Relaxed crystal structures

ThCoCu4 (Cmmm), relaxed in r2SCAN:
{"group": "Cmmm", "cell": {"a": 5.043, "b": 8.995, "c": 3.95}, "sites": [["Th", "2a", 0, 0, 0], ["Cu", "4i", 0, 0.3344, 0], ["Co", "2c", 0.5, 0, 0.5], ["Cu", "4f", 0.25, 0.25, 0.5]]}

ThCo3Zn2 (P6/mmm), relaxed in r2SCAN:
{"group": "P6/mmm", "cell": {"a": 5.105, "c": 4.091}, "sites": [["Th", "1a", 0, 0, 0], ["Zn", "2c", "1/3", "2/3", 0], ["Co", "3g", 0.5, 0, 0.5]]}

ThCo3Cu2 (Amm2), relaxed in r2SCAN:
{"group": "Amm2", "cell": {"a": 3.996, "b": 4.93, "c": 8.893}, "sites": [["Th", "2a", 0, 0, 0], ["Cu", "2a", 0, 0, 0.3254], ["Co", "2a", 0, 0, 0.6884], ["Cu", "2b", 0.5, 0, 0.4947], ["Co", "4e", 0.5, 0.2461, 0.2406]]}

ThCo3Cu2 (R3m), relaxed in r2SCAN:
{"group": "R3m", "cell": {"a": 4.847, "c": 12.979}, "sites": [["Th", "3a", 0, 0, 0], ["Cu", "3a", 0, 0, 0.2285], ["Cu", "3a", 0, 0, 0.6261], ["Co", "9b", 0.5012, 0.4988, 0.1318]]}
